Relaxed point defects in CoSSb (Pbca)

Each is one defect in a periodic cell, named by the atoms that it adds and removes. Nearby atoms may have rearranged, and its site needn't be the most stable one. Unless it was free, the lattice is the bulk crystal's, which may come from another functional.

One S vacancy (Co32S31Sb32, charge -2, atomic moments summing to 2.2 μB), relaxed in r2SCAN:
95
Lattice="0 -11.8943 0 0 -5.9472 11.6427 -11.6433 -5.9472 0" pbc="T T T"
S -10.871 -7.082 0.745
S -9.507 -15.985 0.764
S -10.876 -13.026 0.767
S -5.049 -13.023 0.757
S -9.501 -10.045 0.758
S -3.679 -10.049 0.755
S -5.046 -7.069 0.771
S -3.672 -4.099 0.759
Co -11.569 -16.877 1.332
Co -2.985 -13.891 1.346
Co -8.812 -7.938 1.349
Co -2.986 -7.949 1.347
Co -8.823 -13.885 1.372
Co -11.565 -10.921 1.357
Co -5.744 -10.912 1.353
Co -5.746 -4.957 1.358
Sb -6.529 -14.568 2.111
Sb -8.043 -11.602 2.106
Sb -2.216 -11.611 2.093
Sb -0.705 -8.659 2.091
Sb -6.519 -8.626 2.098
Sb -8.044 -5.653 2.095
Sb -2.21 -5.666 2.099
Sb -0.69 -2.686 2.096
Sb -10.956 -17.541 3.718
Sb -3.613 -14.567 3.728
Sb -5.134 -11.601 3.734
Sb -9.432 -8.622 3.723
Sb -3.621 -8.627 3.72
Sb -5.139 -5.65 3.73
Sb -9.474 -14.549 3.785
Sb -10.955 -11.622 3.764
Co -8.665 -16.85 4.475
Co -5.909 -13.879 4.492
Co -0.084 -13.876 4.473
Co -8.653 -10.894 4.48
Co -2.833 -10.906 4.479
Co -0.167 -7.954 4.469
Co -5.916 -7.929 4.478
Co -2.844 -4.956 4.475
S -6.609 -15.978 5.07
S -7.98 -13.003 5.107
S -2.137 -13.013 5.065
S -6.597 -10.03 5.074
S -0.779 -10.015 5.089
S -7.969 -7.056 5.063
S -2.171 -7.066 5.058
S -0.78 -4.083 5.062
S -10.862 -19.694 6.571
S -9.532 -16.69 6.566
S -3.691 -16.733 6.586
S -5.037 -13.753 6.59
S -9.493 -10.753 6.575
S -3.685 -10.79 6.582
S -5.054 -7.782 6.577
Co -11.617 -15.925 7.128
Co -11.551 -9.911 7.139
Co -8.813 -18.817 7.162
Co -5.753 -15.844 7.169
Co -2.98 -12.915 7.169
Co -8.737 -12.782 7.22
Co -5.715 -9.892 7.171
Co -3 -6.942 7.154
Sb -0.456 -6.472 7.67
Sb -6.521 -18.116 7.923
Sb -2.188 -15.217 7.918
Sb -8.08 -15.121 7.91
Sb -6.475 -12.15 7.943
Sb -0.703 -12.218 7.914
Sb -8.024 -9.203 7.919
Sb -2.218 -9.216 7.911
Sb -10.954 -21.132 9.526
Sb -9.431 -18.124 9.543
Sb -3.563 -18.136 9.51
Sb -5.123 -15.164 9.542
Sb -10.936 -15.139 9.481
Sb -3.598 -12.193 9.546
Sb -5.115 -9.207 9.547
Sb -9.43 -12.168 9.55
Co -5.885 -18.823 10.294
Co -8.652 -15.852 10.291
Co -2.832 -15.861 10.289
Co -5.876 -12.883 10.308
Co -0.071 -12.895 10.295
Co -8.656 -9.889 10.306
Co -2.826 -9.91 10.294
Co -0.066 -6.949 10.291
S -7.966 -19.681 10.893
S -6.587 -16.716 10.884
S -0.774 -16.74 10.858
S -2.135 -13.757 10.881
S -7.956 -13.743 10.882
S -6.591 -10.764 10.889
S -0.755 -10.772 10.872
S -2.123 -7.804 10.87

One S vacancy (Co32S31Sb32, charge -1, atomic moments summing to 1.2 μB), loosely relaxed in r2SCAN:
95
Lattice="0 -11.8943 0 0 -5.9472 11.6427 -11.6433 -5.9472 0" pbc="T T T"
S -9.507 -15.982 0.765
S -10.877 -13.023 0.771
S -5.049 -13.02 0.755
S -3.679 -10.052 0.754
S -9.503 -10.042 0.759
S -10.875 -7.081 0.752
S -5.054 -7.069 0.754
S -3.674 -4.097 0.758
Co -11.566 -16.873 1.335
Co -2.988 -13.889 1.345
Co -2.994 -7.946 1.337
Co -5.746 -4.958 1.349
Co -8.821 -13.882 1.372
Co -11.565 -10.917 1.358
Co -5.746 -10.911 1.351
Co -8.813 -7.937 1.351
Sb -6.526 -14.569 2.106
Sb -8.046 -11.599 2.104
Sb -2.214 -11.612 2.094
Sb -0.71 -8.657 2.089
Sb -6.519 -8.624 2.094
Sb -2.212 -5.665 2.095
Sb -8.045 -5.65 2.095
Sb -0.694 -2.684 2.099
Sb -10.955 -17.538 3.722
Sb -3.61 -14.57 3.726
Sb -5.129 -11.606 3.726
Sb -9.433 -8.619 3.726
Sb -3.617 -8.63 3.716
Sb -5.132 -5.653 3.724
Sb -9.474 -14.553 3.786
Sb -10.956 -11.621 3.762
Co -8.66 -16.848 4.479
Co -5.91 -13.882 4.488
Co -0.083 -13.873 4.477
Co -8.651 -10.892 4.479
Co -2.835 -10.907 4.481
Co -0.166 -7.956 4.467
Co -5.91 -7.934 4.48
Co -2.839 -4.958 4.475
S -6.601 -15.983 5.065
S -7.97 -13.001 5.099
S -2.139 -13.013 5.069
S -6.597 -10.033 5.06
S -0.781 -10.016 5.089
S -7.964 -7.054 5.063
S -2.168 -7.069 5.054
S -0.775 -4.083 5.065
S -10.859 -19.682 6.572
S -9.521 -16.67 6.566
S -3.686 -16.74 6.585
S -5.043 -13.761 6.582
S -3.692 -10.791 6.58
S -9.48 -10.749 6.576
S -5.05 -7.8 6.581
Co -11.616 -15.924 7.128
Co -11.545 -9.911 7.143
Co -8.811 -18.801 7.161
Co -5.74 -15.849 7.165
Co -2.995 -12.91 7.17
Co -8.746 -12.79 7.221
Co -5.738 -9.896 7.162
Co -3 -6.952 7.153
Sb -0.456 -6.475 7.68
Sb -6.516 -18.121 7.924
Sb -2.186 -15.216 7.919
Sb -8.048 -15.131 7.92
Sb -6.477 -12.172 7.933
Sb -0.707 -12.216 7.917
Sb -8.032 -9.188 7.925
Sb -2.216 -9.223 7.913
Sb -10.958 -21.128 9.533
Sb -9.436 -18.121 9.548
Sb -3.56 -18.14 9.513
Sb -5.118 -15.173 9.546
Sb -10.944 -15.144 9.486
Sb -5.116 -9.205 9.549
Sb -9.433 -12.159 9.566
Sb -3.593 -12.195 9.553
Co -5.887 -18.821 10.292
Co -2.828 -15.863 10.291
Co -8.657 -15.846 10.293
Co -5.896 -12.882 10.296
Co -0.074 -12.893 10.299
Co -8.655 -9.882 10.305
Co -2.825 -9.911 10.293
Co -0.068 -6.951 10.292
S -7.967 -19.677 10.896
S -6.591 -16.715 10.884
S -0.773 -16.739 10.863
S -2.136 -13.76 10.88
S -7.965 -13.743 10.888
S -6.593 -10.76 10.884
S -0.758 -10.773 10.876
S -2.12 -7.806 10.873

One interstitial Co atom (Co33S32Sb32, charge +1, atomic moments summing to 2 μB), loosely relaxed in r2SCAN:
97
Lattice="0 -11.8943 0 0 -5.9472 11.6427 -11.6433 -5.9472 0" pbc="T T T"
Co -7.668 -15.868 0.639
S -9.737 -15.823 0.636
S -5.037 -13.006 0.747
S -10.899 -12.965 0.759
S -9.502 -10.036 0.753
S -3.676 -10.041 0.76
S -10.857 -7.053 0.753
S -5.013 -7.094 0.764
S -3.661 -4.095 0.754
Co -11.572 -16.835 1.335
Co -2.984 -13.88 1.348
Co -8.874 -13.832 1.33
Co -11.564 -10.886 1.347
Co -5.736 -10.91 1.349
Co -8.799 -7.953 1.349
Co -2.985 -7.942 1.343
Co -5.622 -5.043 1.405
Sb -8.036 -11.584 2.101
Sb -2.217 -11.6 2.097
Sb -6.499 -8.64 2.104
Sb -0.711 -8.606 2.103
Sb -2.207 -5.651 2.094
Sb -0.686 -2.659 2.09
Sb -6.46 -14.475 2.188
Sb -7.942 -5.768 2.216
Sb -10.937 -17.541 3.714
Sb -9.433 -14.573 3.733
Sb -3.578 -14.573 3.739
Sb -10.952 -11.597 3.721
Sb -5.115 -11.591 3.735
Sb -9.429 -8.632 3.727
Sb -3.598 -8.624 3.729
Sb -5.11 -5.678 3.767
Co -8.645 -16.858 4.502
Co -5.886 -13.874 4.516
Co -0.077 -13.875 4.472
Co -8.656 -10.91 4.475
Co -2.823 -10.901 4.477
Co -5.895 -7.952 4.497
Co -0.081 -7.931 4.478
Co -2.82 -4.958 4.484
S -6.594 -15.988 5.077
S -7.961 -13.011 5.071
S -2.127 -13.001 5.063
S -6.599 -10.045 5.061
S -0.77 -10.034 5.052
S -7.958 -7.077 5.081
S -2.133 -7.061 5.066
S -0.774 -4.082 5.051
S -10.872 -19.689 6.576
S -9.507 -16.713 6.584
S -3.682 -16.726 6.581
S -5.031 -13.753 6.593
S -10.867 -13.747 6.576
S -9.522 -10.779 6.562
S -3.681 -10.772 6.575
S -5.044 -7.8 6.587
Co -11.579 -9.9 7.141
Co -8.817 -18.821 7.162
Co -11.56 -15.845 7.156
Co -5.735 -15.849 7.17
Co -8.813 -12.884 7.163
Co -2.986 -12.876 7.163
Co -5.737 -9.9 7.155
Co -2.987 -6.936 7.165
Sb -6.52 -18.125 7.918
Sb -8.032 -15.161 7.919
Sb -2.228 -15.159 7.909
Sb -6.51 -12.189 7.899
Sb -0.696 -12.173 7.911
Sb -8.052 -9.207 7.86
Sb -2.208 -9.214 7.908
Sb -0.696 -6.236 7.907
Sb -11.005 -21.091 9.501
Sb -9.446 -18.106 9.528
Sb -3.603 -18.127 9.545
Sb -10.953 -15.158 9.541
Sb -5.126 -15.172 9.55
Sb -9.45 -12.196 9.521
Sb -3.597 -12.184 9.545
Sb -5.092 -9.18 9.505
Co -8.725 -9.884 10.177
Co -5.903 -18.828 10.291
Co -8.658 -15.842 10.297
Co -2.838 -15.849 10.293
Co -5.882 -12.901 10.302
Co -0.085 -12.867 10.288
Co -2.824 -9.898 10.288
Co -0.087 -6.93 10.29
S -6.585 -10.821 10.728
S -7.966 -19.694 10.859
S -6.597 -16.717 10.89
S -0.8 -16.723 10.864
S -7.961 -13.734 10.888
S -2.141 -13.745 10.88
S -0.771 -10.761 10.882
S -2.141 -7.799 10.881

One interstitial Co atom (Co33S32Sb32, charge +3), relaxed in r2SCAN:
97
Lattice="0 -11.8943 0 0 -5.9472 11.6427 -11.6433 -5.9472 0" pbc="T T T"
S -9.737 -15.799 0.599
Co -7.654 -15.838 0.642
S -5.03 -13.001 0.736
S -3.669 -4.111 0.747
S -10.902 -12.96 0.759
S -9.503 -10.038 0.759
S -3.671 -10.047 0.761
S -10.857 -7.056 0.751
S -4.985 -7.122 0.791
Co -11.53 -16.824 1.311
Co -8.888 -13.862 1.319
Co -2.99 -13.883 1.337
Co -11.56 -10.886 1.342
Co -5.727 -10.918 1.347
Co -8.804 -7.949 1.343
Co -2.983 -7.949 1.342
Co -5.618 -5.112 1.367
Sb -8.036 -11.589 2.102
Sb -2.206 -11.599 2.097
Sb -6.51 -8.666 2.114
Sb -0.708 -8.606 2.113
Sb -2.2 -5.655 2.091
Sb -0.692 -2.66 2.09
Sb -6.468 -14.453 2.181
Sb -7.914 -5.771 2.219
Sb -10.938 -17.544 3.721
Sb -9.439 -14.579 3.749
Sb -3.575 -14.577 3.739
Sb -10.956 -11.597 3.726
Sb -5.11 -11.597 3.742
Sb -9.44 -8.635 3.735
Sb -3.599 -8.629 3.735
Sb -5.107 -5.698 3.77
Co -8.641 -16.865 4.498
Co -5.889 -13.885 4.511
Co -0.091 -13.875 4.473
Co -8.654 -10.914 4.476
Co -2.82 -10.906 4.484
Co -5.904 -7.962 4.497
Co -0.082 -7.934 4.483
Co -2.821 -4.959 4.477
S -0.782 -4.082 5.05
S -6.592 -15.997 5.071
S -7.961 -13.014 5.074
S -2.131 -13 5.07
S -6.6 -10.05 5.064
S -0.771 -10.034 5.055
S -7.964 -7.082 5.084
S -2.134 -7.062 5.064
S -10.877 -19.686 6.571
S -9.506 -16.713 6.578
S -3.686 -16.724 6.577
S -10.864 -13.746 6.58
S -5.031 -13.75 6.585
S -9.522 -10.78 6.558
S -3.685 -10.768 6.577
S -5.047 -7.795 6.585
Co -11.574 -9.899 7.132
Co -8.825 -18.818 7.162
Co -11.555 -15.843 7.156
Co -5.736 -15.838 7.166
Co -8.809 -12.881 7.167
Co -2.997 -12.874 7.164
Co -5.741 -9.894 7.156
Co -2.991 -6.931 7.158
Sb -6.521 -18.118 7.913
Sb -8.036 -15.161 7.921
Sb -2.23 -15.158 7.901
Sb -6.504 -12.178 7.889
Sb -0.699 -12.17 7.907
Sb -8.062 -9.202 7.856
Sb -2.208 -9.204 7.903
Sb -0.699 -6.234 7.899
Sb -11.019 -21.09 9.484
Sb -9.452 -18.11 9.526
Sb -3.6 -18.119 9.537
Sb -10.951 -15.159 9.545
Sb -9.461 -12.207 9.519
Sb -5.086 -9.161 9.495
Sb -5.122 -15.156 9.559
Sb -3.594 -12.173 9.553
Co -8.723 -9.903 10.206
Co -5.901 -18.816 10.289
Co -8.653 -15.845 10.316
Co -2.833 -15.843 10.295
Co -0.086 -12.867 10.292
Co -2.826 -9.889 10.295
Co -0.09 -6.925 10.293
Co -5.881 -12.855 10.373
S -6.636 -10.809 10.715
S -7.931 -19.694 10.866
S -6.591 -16.707 10.895
S -0.802 -16.725 10.861
S -7.961 -13.729 10.902
S -2.134 -13.745 10.882
S -0.774 -10.759 10.882
S -2.139 -7.794 10.878

One interstitial Co atom (Co33S32Sb32, charge -1), loosely relaxed in r2SCAN:
97
Lattice="0 -11.8943 0 0 -5.9472 11.6427 -11.6433 -5.9472 0" pbc="T T T"
Co -7.691 -15.87 0.608
S -9.755 -15.821 0.624
S -10.909 -12.966 0.748
S -5.037 -13.004 0.748
S -10.857 -7.049 0.749
S -9.495 -10.033 0.756
S -3.678 -10.041 0.758
S -5.01 -7.106 0.763
S -3.628 -4.087 0.756
Co -11.594 -16.838 1.343
Co -2.974 -13.878 1.348
Co -8.902 -13.814 1.33
Co -11.56 -10.888 1.349
Co -2.977 -7.946 1.345
Co -5.739 -10.904 1.352
Co -8.793 -7.947 1.355
Co -5.57 -5.018 1.39
Sb -6.456 -14.551 2.137
Sb -8.033 -11.598 2.095
Sb -2.22 -11.601 2.098
Sb -6.501 -8.63 2.104
Sb -0.707 -8.608 2.105
Sb -2.199 -5.655 2.098
Sb -0.679 -2.658 2.089
Sb -7.944 -5.731 2.179
Sb -10.934 -17.536 3.706
Sb -9.431 -14.571 3.716
Sb -3.588 -14.579 3.732
Sb -10.947 -11.6 3.719
Sb -5.123 -11.599 3.729
Sb -9.422 -8.623 3.725
Sb -3.602 -8.625 3.728
Sb -5.112 -5.674 3.748
Co -8.646 -16.859 4.497
Co -5.898 -13.882 4.495
Co -0.074 -13.87 4.468
Co -8.655 -10.905 4.47
Co -2.83 -10.903 4.475
Co -5.893 -7.952 4.5
Co -0.079 -7.932 4.483
Co -2.823 -4.963 4.483
S -0.773 -4.082 5.046
S -6.597 -15.991 5.075
S -7.964 -13.012 5.063
S -2.131 -13.004 5.063
S -6.6 -10.048 5.064
S -0.772 -10.036 5.054
S -7.953 -7.074 5.082
S -2.134 -7.063 5.065
S -10.867 -19.687 6.574
S -9.509 -16.714 6.586
S -3.688 -16.73 6.574
S -10.865 -13.746 6.575
S -5.047 -13.75 6.588
S -9.518 -10.773 6.562
S -3.684 -10.774 6.575
S -5.044 -7.804 6.592
Co -11.588 -9.897 7.137
Co -8.814 -18.822 7.165
Co -5.744 -15.855 7.17
Co -11.563 -15.842 7.158
Co -8.812 -12.886 7.158
Co -2.989 -12.879 7.168
Co -5.739 -9.906 7.159
Co -2.984 -6.935 7.165
Sb -6.524 -18.134 7.928
Sb -8.038 -15.159 7.922
Sb -2.234 -15.164 7.904
Sb -6.526 -12.181 7.926
Sb -0.692 -12.171 7.911
Sb -8.048 -9.208 7.887
Sb -2.209 -9.214 7.91
Sb -0.692 -6.232 7.909
Sb -11.03 -21.068 9.494
Sb -3.611 -18.132 9.544
Sb -10.94 -15.152 9.54
Sb -5.136 -15.178 9.545
Sb -9.427 -12.161 9.524
Sb -3.599 -12.181 9.545
Sb -5.103 -9.205 9.521
Sb -9.424 -18.12 9.558
Co -8.804 -9.823 10.148
Co -5.898 -18.844 10.293
Co -2.849 -15.854 10.288
Co -8.659 -15.834 10.295
Co -5.88 -12.909 10.296
Co -0.101 -12.855 10.283
Co -2.814 -9.892 10.285
Co -0.078 -6.926 10.283
S -7.957 -19.763 10.908
S -6.603 -16.727 10.89
S -0.811 -16.72 10.865
S -7.953 -13.727 10.889
S -2.147 -13.745 10.878
S -6.467 -10.83 10.883
S -0.762 -10.749 10.882
S -2.135 -7.793 10.877

One interstitial Co atom (Co33S32Sb32, charge +2, atomic moments summing to 1 μB), relaxed in r2SCAN:
97
Lattice="0 -11.8943 0 0 -5.9472 11.6427 -11.6433 -5.9472 0" pbc="T T T"
S -9.721 -15.83 0.639
Co -7.642 -15.847 0.643
S -5.031 -13 0.741
S -3.672 -4.113 0.744
S -10.894 -12.967 0.754
S -9.507 -10.037 0.752
S -3.671 -10.046 0.762
S -10.862 -7.06 0.754
S -4.988 -7.117 0.791
Co -11.556 -16.84 1.326
Co -2.988 -13.884 1.341
Co -8.867 -13.838 1.323
Co -11.563 -10.89 1.343
Co -5.731 -10.91 1.349
Co -2.982 -7.946 1.344
Co -8.809 -7.956 1.352
Co -5.624 -5.113 1.374
Sb -8.038 -11.577 2.102
Sb -2.209 -11.605 2.093
Sb -6.512 -8.658 2.117
Sb -0.702 -8.609 2.102
Sb -2.202 -5.654 2.09
Sb -0.692 -2.666 2.09
Sb -6.482 -14.435 2.18
Sb -7.946 -5.769 2.205
Sb -10.937 -17.545 3.716
Sb -9.434 -14.577 3.741
Sb -3.579 -14.576 3.733
Sb -10.956 -11.598 3.72
Sb -5.112 -11.594 3.74
Sb -9.437 -8.638 3.732
Sb -3.596 -8.629 3.734
Sb -5.11 -5.7 3.765
Co -8.642 -16.862 4.497
Co -5.886 -13.882 4.511
Co -0.084 -13.877 4.475
Co -8.659 -10.915 4.481
Co -2.819 -10.906 4.477
Co -5.902 -7.962 4.496
Co -0.081 -7.934 4.479
Co -2.823 -4.96 4.475
S -6.591 -15.996 5.067
S -7.96 -13.014 5.078
S -2.129 -13.002 5.065
S -6.6 -10.052 5.065
S -0.768 -10.035 5.053
S -7.962 -7.081 5.078
S -2.134 -7.063 5.066
S -0.779 -4.084 5.051
S -10.874 -19.687 6.575
S -9.507 -16.712 6.578
S -3.683 -16.723 6.578
S -10.865 -13.746 6.579
S -5.032 -13.75 6.59
S -9.524 -10.779 6.566
S -3.681 -10.768 6.574
S -5.047 -7.797 6.585
Co -11.579 -9.897 7.142
Co -8.818 -18.816 7.159
Co -11.556 -15.844 7.155
Co -5.737 -15.84 7.165
Co -8.81 -12.881 7.172
Co -2.993 -12.874 7.16
Co -5.737 -9.896 7.156
Co -2.992 -6.933 7.163
Sb -6.52 -18.119 7.915
Sb -8.034 -15.161 7.919
Sb -2.229 -15.155 7.907
Sb -6.505 -12.182 7.898
Sb -0.697 -12.172 7.908
Sb -8.057 -9.2 7.856
Sb -2.205 -9.208 7.904
Sb -0.699 -6.233 7.904
Sb -11.002 -21.089 9.499
Sb -9.449 -18.102 9.523
Sb -3.601 -18.12 9.543
Sb -10.951 -15.156 9.543
Sb -9.456 -12.2 9.528
Sb -3.592 -12.178 9.549
Sb -5.089 -9.167 9.501
Sb -5.124 -15.16 9.558
Co -8.715 -9.889 10.192
Co -5.902 -18.818 10.29
Co -8.654 -15.841 10.302
Co -2.837 -15.842 10.294
Co -0.084 -12.865 10.288
Co -2.826 -9.893 10.288
Co -0.09 -6.926 10.291
Co -5.874 -12.865 10.365
S -6.633 -10.806 10.701
S -7.957 -19.683 10.857
S -6.594 -16.709 10.895
S -0.798 -16.721 10.862
S -7.96 -13.729 10.904
S -2.135 -13.744 10.883
S -0.773 -10.759 10.879
S -2.141 -7.796 10.88

One interstitial Sb atom (Co32S32Sb33, charge +1), loosely relaxed in r2SCAN:
97
Lattice="0 -11.8943 0 0 -5.9472 11.6427 -11.6433 -5.9472 0" pbc="T T T"
S -9.557 -16.162 0.695
S -11.199 -12.961 0.711
S -4.987 -13.001 0.766
S -9.516 -10.038 0.764
S -3.658 -10.049 0.774
S -10.875 -7.103 0.778
S -5.01 -7.091 0.752
S -3.633 -4.124 0.757
Co -5.679 -5.028 1.348
Co -11.58 -16.912 1.372
Co -2.961 -13.905 1.374
Co -11.585 -10.893 1.378
Co -5.681 -10.875 1.361
Co -2.995 -7.963 1.372
Co -8.801 -7.933 1.372
Sb -8.713 -13.792 1.681
Sb -2.221 -11.631 2.12
Sb -6.477 -8.568 2.116
Sb -8.007 -5.664 2.124
Sb -2.215 -5.674 2.129
Sb -0.686 -2.69 2.13
Sb -6.187 -14.681 2.164
Sb -7.922 -11.236 2.239
Sb -0.73 -8.685 2.171
Sb -10.947 -17.586 3.746
Sb -3.54 -14.591 3.783
Sb -10.949 -11.607 3.756
Sb -5.094 -11.614 3.773
Sb -9.43 -8.603 3.766
Sb -3.602 -8.647 3.756
Sb -5.097 -5.691 3.757
Sb -9.53 -14.69 4.119
Co -8.629 -16.906 4.545
Co -5.854 -13.903 4.525
Co -0.076 -13.895 4.511
Co -2.817 -10.92 4.508
Co -5.886 -7.955 4.511
Co -2.815 -4.98 4.512
Co -8.661 -10.865 4.55
Co -0.13 -7.936 4.559
S -6.566 -16.015 5.09
S -7.937 -13.017 5.091
S -2.111 -13.015 5.101
S -0.782 -10.06 5.097
S -6.584 -10.047 5.112
S -7.933 -7.092 5.1
S -2.145 -7.076 5.096
S -0.77 -4.105 5.09
S -10.853 -19.721 6.606
S -9.491 -16.761 6.631
S -3.675 -16.744 6.609
S -5.03 -13.769 6.612
S -9.505 -10.798 6.623
S -3.674 -10.793 6.603
S -5.024 -7.825 6.604
S -10.88 -13.758 6.65
Co -8.799 -18.858 7.194
Co -11.555 -15.869 7.184
Co -5.722 -15.874 7.182
Co -8.804 -12.908 7.196
Co -2.984 -12.897 7.176
Co -11.558 -9.927 7.179
Co -5.721 -9.927 7.187
Co -2.974 -6.955 7.183
Sb -6.493 -18.149 7.922
Sb -8.012 -15.18 7.948
Sb -2.213 -15.173 7.934
Sb -6.508 -12.208 7.943
Sb -0.692 -12.199 7.909
Sb -2.2 -9.232 7.933
Sb -8.015 -9.237 7.956
Sb -0.705 -6.243 7.96
Sb -10.954 -21.166 9.544
Sb -9.47 -18.08 9.524
Sb -3.606 -12.209 9.549
Sb -5.072 -9.253 9.539
Sb -3.562 -18.147 9.555
Sb -10.945 -15.179 9.565
Sb -5.115 -15.195 9.561
Sb -9.431 -12.254 9.555
Co -5.822 -18.833 10.247
Co -8.64 -15.858 10.315
Co -2.826 -15.879 10.307
Co -5.88 -12.92 10.304
Co -0.208 -12.867 10.257
Co -8.604 -10.057 10.28
Co -2.812 -9.924 10.308
Co -0.078 -6.962 10.321
S -7.614 -19.979 10.755
S -6.575 -16.756 10.892
S -0.779 -16.748 10.912
S -7.946 -13.772 10.91
S -2.189 -13.785 10.881
S -6.539 -10.855 10.884
S -0.799 -10.764 10.882
S -2.125 -7.827 10.902
Co -9.695 -19.763 11.183

One interstitial Sb atom (Co32S32Sb33, charge +3), loosely relaxed in r2SCAN:
97
Lattice="0 -11.8943 0 0 -5.9472 11.6427 -11.6433 -5.9472 0" pbc="T T T"
S -9.5 -15.946 0.734
S -10.86 -12.993 0.725
S -5.07 -12.978 0.727
S -9.491 -10.018 0.727
S -3.695 -9.997 0.737
S -10.867 -7.014 0.729
S -5.026 -7.007 0.722
S -3.691 -4.068 0.726
Co -11.587 -16.785 1.303
Co -8.809 -13.848 1.324
Co -3.042 -13.835 1.262
Co -11.552 -10.912 1.284
Co -5.738 -10.88 1.312
Co -8.798 -7.891 1.3
Co -2.996 -7.9 1.327
Co -5.738 -4.918 1.324
Sb -0.798 -2.74 1.699
Sb -6.441 -8.595 2.021
Sb -6.522 -14.538 2.075
Sb -8.022 -11.582 2.065
Sb -2.247 -11.552 2.054
Sb -0.706 -8.556 2.072
Sb -8.011 -5.605 2.053
Sb -2.224 -5.639 2.091
Sb -10.841 -17.161 3.613
Sb -3.667 -14.58 3.645
Sb -9.012 -8.652 3.63
Sb -9.392 -14.451 3.72
Sb -5.14 -11.561 3.699
Sb -10.884 -11.544 3.658
Sb -3.609 -8.578 3.706
Sb -5.158 -5.631 3.707
Sb -0.24 -13.709 4.251
Co -8.609 -16.777 4.477
Co -5.903 -13.851 4.469
Co -8.518 -10.915 4.48
Co -2.858 -10.844 4.456
Co -5.895 -7.905 4.47
Co -0.076 -7.862 4.475
Co -2.882 -4.972 4.471
S -6.588 -15.933 5.056
S -7.912 -12.982 5.077
S -2.415 -12.879 5.103
S -6.542 -10.008 5.088
S -0.792 -9.966 5.058
S -7.908 -6.979 5.096
S -2.152 -7.041 5.056
Co -10.63 -9.579 5.16
S -1.077 -4.079 5.371
S -9.493 -16.702 6.578
S -3.736 -16.717 6.589
S -10.86 -13.718 6.571
S -5.069 -13.731 6.591
S -9.455 -10.773 6.619
S -3.703 -10.73 6.592
S -5.037 -7.78 6.575
S -10.695 -19.801 6.791
Co -11.55 -15.835 7.134
Co -8.773 -18.806 7.198
Co -5.748 -15.828 7.157
Co -8.806 -12.869 7.157
Co -3.018 -12.854 7.187
Co -5.72 -9.875 7.168
Co -3.006 -6.918 7.153
Co -11.608 -9.935 7.32
Sb -6.497 -18.101 7.918
Sb -8.034 -15.139 7.912
Sb -6.516 -12.156 7.92
Sb -0.709 -12.152 7.91
Sb -2.213 -9.194 7.902
Sb -0.715 -6.262 7.939
Sb -2.274 -15.139 7.956
Sb -7.987 -9.18 7.96
Sb -3.633 -18.089 9.519
Sb -10.934 -15.136 9.518
Sb -5.146 -15.128 9.542
Sb -9.428 -12.159 9.541
Sb -5.117 -9.181 9.545
Sb -10.947 -21.092 9.602
Sb -9.415 -18.099 9.557
Sb -3.615 -12.155 9.558
Co -5.902 -18.796 10.283
Co -8.648 -15.823 10.281
Co -2.855 -15.828 10.3
Co -0.08 -12.859 10.274
Co -5.906 -12.846 10.287
Co -8.644 -9.876 10.297
Co -2.829 -9.884 10.269
Co -0.085 -6.913 10.282
S -0.774 -10.757 10.831
S -2.172 -7.768 10.811
S -7.955 -19.666 10.875
S -6.6 -16.694 10.865
S -0.802 -16.704 10.877
S -7.955 -13.72 10.86
S -2.141 -13.724 10.867
S -6.591 -10.736 10.871
